Relaxed structures from a DFT study of a free-standing (101) film of 6 cation layers cut from rutile (P42/mnm) SnO2; with 1 × (O replaced by 2 F) on each face per 27 Å² cell

They can include metastable forms, forms that only their symmetry keeps from distorting, and reference structures, such as a clean host or a free molecule. Many lattices were held, and may come from another functional. Learned potentials proposed many of the starting structures, and made any amorphous part.

A film (4 F, 22 O and 12 Sn atoms), relaxed in r2SCAN+rVV10:
38
Lattice="4.7479 0 0 0 5.7259 0 0 0 30.6" pbc="T T F"
F 1.483 0.529 6.993
F 3.904 1.57 7.927
O 3.425 4.335 7.869
Sn 2.464 0.196 8.595
Sn 4.732 3.212 8.77
O 1.494 2.012 9.388
O 0.993 4.839 9.527
O 3.326 0.499 10.466
O 3.857 3.324 10.594
Sn 2.357 2.133 11.29
Sn 0.012 5.022 11.336
O 0.921 0.951 12.127
O 1.459 3.8 12.132
O 3.278 2.252 13.16
O 3.829 5.139 13.165
Sn 4.74 1.075 13.981
Sn 2.378 3.921 13.967
O 0.915 2.733 14.787
O 1.453 5.592 14.771
O 3.828 1.198 15.828
O 3.289 4.057 15.813
Sn 0.004 2.869 16.633
Sn 2.367 5.715 16.618
O 1.455 1.651 17.435
O 0.905 4.538 17.44
O 3.296 0.113 18.473
O 3.834 2.99 18.468
Sn 2.387 1.768 19.263
Sn 4.732 4.657 19.309
O 1.485 3.466 20.006
O 0.953 0.565 20.133
O 3.369 1.951 21.072
O 3.87 4.778 21.212
Sn 2.361 3.578 21.83
Sn 0.093 0.868 22.004
O 1.053 2.455 22.731
F 1.532 5.221 22.673
F 3.86 0.537 23.607

A film (4 F, 22 O and 12 Sn atoms), relaxed in r2SCAN+rVV10:
38
Lattice="4.7479 0 0 0 5.7259 0 0 0 30.7" pbc="T T F"
F 1.481 0.528 7.023
O 3.429 4.34 7.896
F 3.903 1.575 7.952
Sn 2.466 0.2 8.624
Sn 4.734 3.216 8.797
O 1.495 2.014 9.416
O 0.997 4.839 9.557
O 3.329 0.504 10.493
O 3.858 3.328 10.62
Sn 2.359 2.138 11.318
Sn 0.014 5.024 11.365
O 0.925 0.954 12.151
O 1.459 3.802 12.164
O 3.282 2.257 13.186
O 3.829 5.144 13.191
Sn 4.744 1.08 14.003
Sn 2.381 3.924 14
O 0.92 2.731 14.82
O 1.454 5.596 14.797
O 3.826 1.202 15.847
O 3.295 4.066 15.844
Sn 2.365 0.007 16.641
Sn 0 2.856 16.665
O 0.915 4.531 17.449
O 1.45 1.65 17.486
O 3.295 0.127 18.49
O 3.813 3 18.495
Sn 2.401 1.763 19.338
Sn 0.001 4.67 19.286
O 1.421 3.42 20.054
O 0.928 0.58 20.156
O 3.812 4.788 21.121
O 3.341 1.988 21.206
Sn 2.306 3.666 21.842
Sn 0.042 0.619 22.068
F 1.057 2.288 22.722
O 1.404 5.068 22.794
F 3.781 0.765 23.677

A film (4 F, 22 O and 12 Sn atoms), relaxed in r2SCAN+rVV10:
38
Lattice="4.7479 0 0 0 5.7259 0 0 0 30.7" pbc="T T F"
F 0.967 3.159 6.999
O 3.347 4.593 7.88
F 3.687 1.648 7.952
Sn 4.706 3.314 8.608
Sn 2.442 0.268 8.833
O 1.406 1.945 9.471
O 0.938 4.87 9.555
O 3.819 3.355 10.519
O 3.329 0.514 10.62
Sn 2.348 2.17 11.337
Sn 0 4.99 11.39
O 0.936 0.935 12.181
O 1.452 3.804 12.188
O 3.301 2.284 13.19
O 3.834 5.13 13.226
Sn 0.002 1.079 14.013
Sn 2.385 3.924 14.035
O 0.929 2.726 14.842
O 1.456 5.593 14.825
O 3.828 1.205 15.859
O 3.301 4.064 15.875
Sn 2.371 0.007 16.665
Sn 0.007 2.852 16.688
O 1.455 1.647 17.511
O 0.923 4.527 17.475
O 3.305 0.127 18.513
O 3.821 2.996 18.52
Sn 0.009 4.666 19.31
Sn 2.409 1.76 19.363
O 1.428 3.416 20.08
O 0.938 0.575 20.181
O 3.819 4.787 21.145
O 3.351 1.986 21.23
Sn 2.314 3.663 21.868
Sn 0.051 0.616 22.093
F 1.068 2.282 22.748
O 1.41 5.063 22.82
F 3.789 0.765 23.701
